Relaxed structures from a DFT study of a Si dangling bond (backed by two Si and one O) near the interface of Hf0.5Zr0.5O2/SiO2 on Si(001)

They can include metastable forms and reference structures, such as a clean host or a free molecule. Learned potentials proposed many of the starting structures, and made any amorphous part.

A periodic cell (H7Hf34O260Si244Zr32, charge -1), relaxed in HSE06:
577
Lattice="10.8885 10.8885 0 -10.8885 10.8885 0 1.0861 -0.355 38.0228" pbc="T T T"
Si 4.194 9.474 0.032
O -2.565 8.108 0.214
O -8.031 13.612 0.153
O 2.845 13.617 0.16
O -2.558 18.985 0.217
Si -1.414 9.255 0.281
Si -6.86 14.743 0.301
Si 4.029 14.725 0.3
Si -1.434 20.15 0.277
Si 1.598 1.728 0.427
Si 2.026 7.071 0.369
Si -6.78 9.388 0.446
Si 1.625 12.563 0.439
Si 2.009 17.941 0.392
Si -3.677 6.966 0.511
Si -3.728 17.892 0.523
Si -1.711 3.57 0.633
Si -3.378 12.686 0.593
Si 7.508 12.681 0.594
Si -1.71 14.464 0.636
Si 2.914 10.859 1.545
Si 0.26 8.146 1.558
Si -8.06 10.943 1.635
Si 0.24 19.033 1.556
Si 3.035 5.476 1.724
Si 5.548 8.282 1.657
Si -2.402 10.901 1.724
Si 8.471 10.895 1.729
Si -5.216 13.67 1.671
Si 5.665 13.654 1.673
Si 3.025 16.34 1.727
Si -2.573 5.383 1.819
Si -5.25 8.187 1.759
Si 0.112 13.629 1.846
Si -2.598 16.283 1.801
Si 0.106 2.762 1.864
Si -1.095 6.798 3.002
Si -9.363 9.531 3.006
Si 7.002 9.544 3.019
Si 1.56 9.556 2.973
Si 4.249 12.235 2.955
Si -6.617 12.269 2.988
Si -1.11 17.676 3
Si 1.568 4.165 3.066
Si -6.548 6.794 3.132
Si 4.373 6.834 3.095
Si -3.851 9.569 3.055
Si 1.555 15.033 3.069
Si -1.106 1.287 3.192
Si -3.968 4.101 3.161
Si -1.1 12.179 3.198
Si -3.964 14.998 3.168
Si -2.54 2.704 4.438
Si 0.217 5.489 4.443
Si -7.978 8.187 4.389
Si -2.48 8.163 4.378
Si 2.917 8.191 4.363
Si -5.258 10.914 4.388
Si 5.627 10.91 4.366
Si -7.961 13.633 4.383
Si -2.54 13.593 4.438
Si 2.934 13.614 4.366
Si 0.211 16.371 4.437
Si -2.497 19.057 4.357
Si -5.246 5.462 4.542
Si 5.633 5.479 4.524
Si -10.635 10.835 4.5
Si 0.268 10.824 4.482
Si 4.284 9.541 5.748
Si -1.156 4.091 5.77
Si 4.255 4.088 5.8
Si -3.832 6.834 5.805
Si 7.055 6.835 5.796
Si 1.577 6.852 5.77
Si -6.604 9.542 5.762
Si -1.147 9.501 5.793
Si 6.974 12.243 5.771
Si -9.284 12.26 5.787
Si -3.907 12.252 5.783
Si 1.605 12.256 5.779
Si -1.157 14.978 5.773
Si 4.246 14.962 5.8
Si 1.564 17.728 5.779
Si -1.161 20.38 5.79
Si 0.212 2.728 7.132
Si 2.908 5.475 7.131
Si -5.228 8.19 7.138
Si 5.659 8.193 7.129
Si -2.525 10.884 7.113
Si 8.359 10.885 7.109
Si -5.254 13.619 7.139
Si 0.215 13.613 7.127
Si 5.637 13.614 7.135
Si 2.909 16.357 7.133
Si -2.496 5.447 7.164
Si 0.21 8.157 7.16
Si -7.938 10.907 7.16
Si 2.953 10.904 7.152
Si -2.499 16.338 7.16
Si 0.203 19.046 7.161
Si -1.176 1.361 8.471
Si -3.891 4.08 8.494
Si 1.56 4.117 8.487
Si -6.597 6.809 8.489
Si -1.143 6.808 8.533
Si 4.294 6.812 8.485
Si -9.32 9.528 8.495
Si -3.862 9.548 8.502
Si 1.572 9.53 8.493
Si 7.024 9.546 8.497
Si -6.575 12.268 8.524
Si -1.173 12.251 8.472
Si 4.312 12.265 8.52
Si -3.89 14.972 8.495
Si 1.558 15.002 8.488
Si -1.147 17.695 8.534
Si 2.95 2.786 9.837
Si 0.169 10.869 9.825
Si 11.055 10.869 9.825
Si 2.952 13.672 9.835
Si -5.242 5.445 9.858
Si 0.209 5.443 9.885
Si 5.646 5.448 9.858
Si -7.938 8.182 9.857
Si -2.522 8.177 9.877
Si 2.952 8.182 9.855
Si 8.364 8.178 9.876
Si -5.196 10.913 9.871
Si 5.693 10.913 9.868
Si -2.54 13.597 9.852
Si 8.347 13.596 9.853
Si 0.209 16.331 9.884
Si 1.558 1.38 11.071
Si 1.559 12.268 11.072
Si -1.204 4.085 11.195
Si -3.903 6.816 11.217
Si 1.585 6.823 11.216
Si 6.985 6.817 11.217
Si -6.535 9.534 11.198
Si 4.354 9.535 11.197
Si -1.204 14.974 11.195
Si 1.584 17.71 11.217
Si 4.314 4.108 11.269
Si -1.183 9.54 11.262
Si 9.704 9.54 11.262
Si -3.862 12.249 11.286
Si 7.025 12.248 11.286
Si 4.314 14.995 11.269
Si 0.172 2.655 12.434
Si -7.924 10.975 12.401
Si 2.965 10.974 12.4
Si 0.173 13.544 12.434
Si -2.553 5.465 12.572
Si 2.964 5.519 12.607
Si -5.208 8.181 12.633
Si 0.219 8.176 12.577
Si 5.681 8.181 12.633
Si -2.553 16.354 12.572
Si 2.965 16.407 12.606
Si 0.218 19.064 12.577
Si -2.558 10.852 12.697
Si 8.33 10.852 12.697
Si -5.213 13.622 12.657
Si 5.676 13.621 12.657
Si 1.53 4.045 13.707
Si -9.223 9.607 13.745
Si 1.666 9.607 13.745
Si 1.53 14.934 13.707
Si -1.161 6.819 13.928
Si -6.612 12.206 13.926
Si -1.105 12.213 13.929
Si 4.276 12.206 13.926
Si 9.784 12.213 13.93
Si -1.161 17.708 13.928
Si -3.878 15.015 14.026
Si 7.01 15.015 14.026
Si -6.636 6.924 14.052
Si 4.252 6.925 14.052
Si -3.884 9.48 14.149
Si 7.004 9.48 14.15
Si 2.621 2.522 15.068
Si 0.041 5.181 15.062
Si 2.621 13.411 15.068
Si 0.041 16.07 15.062
Si 0.562 0.189 15.164
Si -2.166 2.971 15.19
Si -7.609 8.783 15.218
Si 3.28 8.783 15.218
Si -5.791 10.406 15.226
Si 5.098 10.406 15.227
Si 0.562 11.078 15.164
Si -2.166 13.86 15.19
Si -5.033 5.773 15.32
Si 5.855 5.772 15.32
Si -2.646 7.849 15.469
Si 8.242 7.849 15.469
O 1.562 1.401 15.603
O 1.562 12.29 15.603
O -1.05 4.086 15.668
O -1.05 14.975 15.668
O -3.825 6.77 15.775
O 7.064 6.769 15.776
H 0.825 5.804 16.151
H 0.825 16.693 16.151
O 3.045 3.327 16.415
O 3.046 14.216 16.415
O -2.72 13.099 16.528
O 8.169 13.099 16.529
O 0.326 10.264 16.571
H -5.512 10.833 16.627
H 5.377 10.833 16.628
O 0.326 21.152 16.572
O 5.129 5.407 16.733
O 2.503 8.671 16.692
O 5.129 16.297 16.733
O 2.503 19.559 16.692
O -1.975 8.108 16.957
O -1.975 18.996 16.957
Si 1.299 9.38 17.54
Si 1.299 20.268 17.541
O -4.412 14.45 17.932
O 6.476 14.45 17.93
Si 2.584 3.396 17.961
O -0.844 5.942 18.003
Si -3.024 13.625 18.025
Si 7.864 13.625 18.025
Si 2.584 14.285 17.96
O -0.846 16.83 18.004
O 1.069 4.006 18.089
Si 5.314 4.66 18.142
O 1.069 14.896 18.088
Si 5.314 15.549 18.141
Si -1.092 7.531 18.201
O 0.346 8.268 18.225
Si -1.093 18.42 18.201
O 0.346 19.156 18.224
O -1.663 3.505 18.502
O -1.663 14.392 18.502
O 3.824 4.218 18.637
Si -0.385 4.522 18.65
O -8.237 12.809 18.59
O 2.651 12.809 18.589
O 3.824 15.107 18.636
Si -0.385 15.41 18.65
O -8.912 10.276 18.706
O 1.977 10.277 18.706
O -3.412 12.415 18.997
O 7.475 12.417 18.998
O -4.959 5.586 19.32
O 5.929 5.586 19.32
Si -8.827 11.662 19.543
Si 2.061 11.662 19.542
O -1.859 7.774 19.639
O -1.859 18.663 19.639
O 0.555 1.26 19.921
O 0.554 12.149 19.921
O -4.24 10.113 20.008
O 6.648 10.114 20.008
O -0.17 4.759 20.226
O -0.17 15.646 20.226
Si -3.363 11.465 20.288
Si 7.525 11.465 20.289
O -1.774 11.156 20.489
O 9.114 11.157 20.488
Si -4.514 5.226 20.837
Si -4.514 16.115 20.837
O -7.958 11.506 20.89
O 2.93 11.506 20.889
Si -0.507 1.04 21.091
O -3.066 4.585 21.117
Si -0.507 11.929 21.092
O -3.066 15.474 21.117
Si -1.679 8.019 21.237
Si -1.679 18.908 21.237
Hf -4.889 8.829 21.335
Hf 5.999 8.829 21.336
O -4.527 6.7 21.531
O 6.362 6.7 21.531
O -5.604 15.082 21.483
O 5.285 15.081 21.483
O -0.503 8.97 21.614
O -0.502 19.858 21.613
O 3.263 5.79 21.723
O -3.822 12.131 21.676
O 7.066 12.131 21.677
O 3.263 16.679 21.723
Zr -1.163 4.493 21.844
Zr -1.163 15.381 21.844
O -0.855 2.43 21.92
O -6.735 8.265 21.939
O 4.154 8.266 21.938
O -0.856 13.319 21.92
O -3.023 8.598 22.048
O 7.866 8.599 22.048
O -1.555 6.617 22.096
O -1.555 17.505 22.096
O 2.86 3.179 22.214
Si 3.897 4.398 22.248
O 1.563 7.717 22.204
O 2.86 14.068 22.213
Si 3.896 15.287 22.248
O 1.563 18.605 22.203
O 0.14 0.3 22.382
Si 3.028 7.216 22.429
O 0.141 11.189 22.382
Si 3.028 18.104 22.429
O -5.457 10.283 22.626
O 5.431 10.283 22.627
Hf -7.75 11.959 22.803
Hf 3.138 11.96 22.802
O 0.398 4.811 23.189
Zr 0.698 9.252 23.165
O 0.398 15.7 23.19
Zr 0.698 20.14 23.164
O -8.296 9.997 23.316
O 2.593 9.997 23.316
Zr -3.298 6.663 23.369
Zr -3.298 17.553 23.37
Hf -4.303 11.771 23.573
Hf 6.585 11.77 23.574
O -6.001 12.838 23.612
O 4.886 12.837 23.612
O 1.591 1.847 23.761
O 1.591 12.736 23.762
O 3.848 4.623 23.902
O -4.417 5.046 23.873
O 3.847 15.511 23.902
O -4.417 15.935 23.874
Hf -0.45 1.574 23.988
O -2.03 4.901 23.976
Hf -0.45 12.463 23.989
O -2.476 12.894 24.043
O 8.413 12.894 24.043
O -2.03 15.79 23.977
O 3.352 7.233 24.098
O -5.005 7.637 24.103
O 5.884 7.637 24.103
O 3.351 18.121 24.098
Hf 1.85 3.853 24.226
Zr -6.444 9.227 24.178
Zr 4.444 9.229 24.179
Hf 1.85 14.741 24.227
O 0.585 7.855 24.722
O 0.585 18.743 24.722
Zr -0.459 6.048 24.787
O -2.161 7.469 24.837
O -0.254 10.662 24.8
O 10.634 10.661 24.799
Zr -0.459 16.936 24.788
O -2.161 18.357 24.838
O -4.645 10.188 24.945
O 6.243 10.188 24.947
Hf 5.044 5.95 25.045
Hf 5.044 16.839 25.046
O -7.174 11.234 25.128
O 3.714 11.233 25.13
Zr -3.378 14.533 25.076
Zr 7.51 14.533 25.075
O 0.118 3.088 25.311
O 0.118 13.977 25.312
O 1.391 5.504 25.5
O 1.391 16.392 25.502
O -4.313 12.602 25.569
O 6.575 12.603 25.569
Zr -6.348 13.105 25.774
Zr 4.54 13.104 25.775
O 2.709 3.031 25.949
O 2.709 13.92 25.95
O -5.3 14.934 25.983
O 5.588 14.934 25.983
Hf 2.154 7.339 26.073
O -7.182 8.791 26.085
O 3.706 8.791 26.087
Hf 2.154 18.227 26.073
O -4.181 6.29 26.381
O 6.708 6.289 26.382
O 3.763 6.064 26.57
O -2.26 9.771 26.589
O 8.628 9.77 26.591
O 3.764 16.952 26.571
O -1.095 6.017 26.662
O -1.095 16.905 26.664
Hf -2.579 7.597 26.847
Hf 8.308 7.597 26.849
Hf -0.35 10.46 26.849
Hf 10.539 10.46 26.848
Zr -4.055 10.655 26.819
Zr 6.832 10.653 26.822
O 1.469 0.796 26.924
O 1.275 9.14 26.94
O 1.47 11.685 26.928
O 1.275 20.027 26.938
O -2.898 3.768 26.971
Zr -7.86 10.488 26.978
Zr 3.028 10.488 26.982
O -2.898 14.655 26.973
O -0.944 1.486 27.125
O -0.943 12.375 27.126
Hf 0.934 2.734 27.22
Hf 0.934 13.622 27.221
O -6.173 11.797 27.4
O 4.715 11.798 27.401
O -4.359 8.821 27.629
O 6.529 8.821 27.632
Zr -4.385 4.941 27.956
Zr -4.385 15.83 27.957
O 1.904 6.894 28.111
O -0.922 7.934 28.109
O 1.905 17.782 28.112
O -0.922 18.821 28.11
O -3.61 12.05 28.236
O 7.278 12.05 28.236
O -0.494 3.939 28.264
O -0.495 14.827 28.267
O 2.253 3.78 28.39
O 2.251 14.668 28.393
Hf -2.008 13.413 28.465
Hf 8.88 13.414 28.462
O -5.969 14.566 28.515
O 4.918 14.568 28.515
Zr 3.359 5.49 28.565
O -2.86 6.19 28.607
Zr 3.36 16.377 28.567
O -2.86 17.077 28.608
Hf -0.927 5.879 28.828
Hf -0.927 16.767 28.829
O -5.678 6.419 28.916
O 5.21 6.419 28.915
O -0.269 10.345 28.936
O 10.621 10.345 28.934
O -8.113 9.721 28.957
O 2.776 9.721 28.961
Zr 0.825 8.529 29.061
Zr 0.824 19.416 29.06
Zr -5.276 12.791 29.273
Zr 5.611 12.791 29.274
O 0.921 1.881 29.434
O 0.917 12.77 29.437
Hf -5.107 8.348 29.467
Hf 5.778 8.348 29.472
O -3.586 14.37 29.483
O 7.302 14.37 29.481
O -5.476 10.48 29.704
O 5.413 10.482 29.706
O -7.146 12.405 29.962
O 3.741 12.405 29.962
O 0.188 6.946 30.194
O 0.188 17.833 30.194
Hf 2.361 2.976 30.283
O -1.631 12.771 30.344
O 9.261 12.774 30.34
Hf 2.359 13.862 30.285
O 2.907 5.104 30.445
O 2.906 15.992 30.448
O -3.504 8.224 30.463
O 7.383 8.219 30.464
Hf -7.268 10.377 30.596
Hf 3.622 10.376 30.603
Zr 0 11.388 30.665
Zr 10.89 11.388 30.662
O -1.331 4.673 30.823
O -1.333 15.559 30.831
O -6.458 8.494 30.977
O 4.432 8.496 30.984
O 0.894 9.371 30.972
O 0.896 20.258 30.971
O -5.038 13.406 31.33
O 5.848 13.411 31.33
Zr -2.964 14.152 31.495
Zr 7.926 14.15 31.493
O 1.974 0.864 31.677
O 1.064 3.699 31.73
O 1.972 11.752 31.679
O 1.062 14.586 31.734
Si -0.298 4.512 32.043
Si -3.161 8.427 32.026
Si 7.725 8.425 32.027
O 3.512 3.388 32.142
O 3.508 14.276 32.145
Si -0.3 15.398 32.052
O -3.798 4.957 32.176
Hf 0.288 7.875 32.238
O -3.805 15.844 32.176
Hf 0.284 18.764 32.237
O 2.416 7.225 32.343
O -1.701 7.869 32.276
O 2.413 18.112 32.341
O -1.702 18.756 32.274
O -3.405 9.974 32.397
O 7.486 9.973 32.392
O -0.999 11.02 32.375
O 9.891 11.02 32.369
Zr 2.528 5.197 32.56
Si -6.054 13.499 32.604
Si 4.833 13.498 32.605
Zr 2.523 16.082 32.561
O 0.355 5.827 32.698
O -3.072 12.613 32.715
O 7.817 12.61 32.706
O 0.355 16.714 32.702
O -7.664 9.853 32.771
O 3.219 9.852 32.775
O -4.36 7.617 32.856
O 6.529 7.615 32.858
Hf -6.815 7.969 33.043
Si -2.471 11.155 33.021
Si 8.42 11.154 33.018
O -6.619 12.016 32.969
O 4.268 12.013 32.963
O 4.756 16.866 33.045
O 4.755 5.978 33.053
Hf 4.072 7.972 33.064
Si -8.13 11.375 33.073
Si 2.757 11.376 33.077
O -1.099 3.608 33.16
Si -4.488 5.968 33.197
Si 6.401 5.968 33.202
O -1.097 14.496 33.171
O -5.457 14.211 33.94
O 5.429 14.212 33.94
O 0.301 8.724 34.025
O 0.302 19.615 34.022
O 1.935 0.792 34.389
O 1.932 11.683 34.391
O 2.445 5.23 34.506
O 2.457 16.135 34.509
O -3.686 5.857 34.607
O -2.63 10.972 34.639
O 8.269 10.973 34.633
O -3.678 16.74 34.606
Si -0.89 3.445 34.822
Si -0.883 14.336 34.835
O 3.413 7.634 34.9
O 3.433 18.542 34.9
O 0.634 2.888 35.168
O 0.638 13.774 35.178
O -1.62 7.469 35.338
O -2.08 13.399 35.337
O 8.806 13.4 35.326
O -1.612 18.353 35.336
O 3.493 2.538 35.417
O -1.247 4.915 35.376
O 3.494 13.424 35.418
O -1.245 15.803 35.388
Si 1.966 1.953 35.535
Si 2.451 6.476 35.544
Si -0.129 8.148 35.462
Si 1.97 12.833 35.549
Si -5.772 13.691 35.472
Si 5.118 13.686 35.473
Si 2.464 17.386 35.537
Si -0.129 19.041 35.461
Si -2.39 6.067 35.577
O -4.677 12.475 35.603
O 6.22 12.479 35.599
Si -2.391 16.957 35.589
Si -3.067 12.148 35.659
Si 7.823 12.141 35.657
O 0.941 6.992 35.812
O 0.957 17.899 35.813
O -0.077 9.221 36.704
O -5.45 14.69 36.716
O 5.438 14.687 36.717
O -0.08 20.116 36.702
O 1.884 1.259 36.993
O 2.866 5.897 36.997
O 1.891 12.135 37.001
O 2.888 16.816 36.994
O -3.009 6.002 37.073
O -3.013 16.895 37.078
O -2.73 11.7 37.159
O 8.184 11.709 37.153
H -0.154 3.636 37.32
H -5.048 9.606 37.257
H -0.163 14.517 37.316
O -6.78 7.906 37.993
O 4.084 7.919 37.96
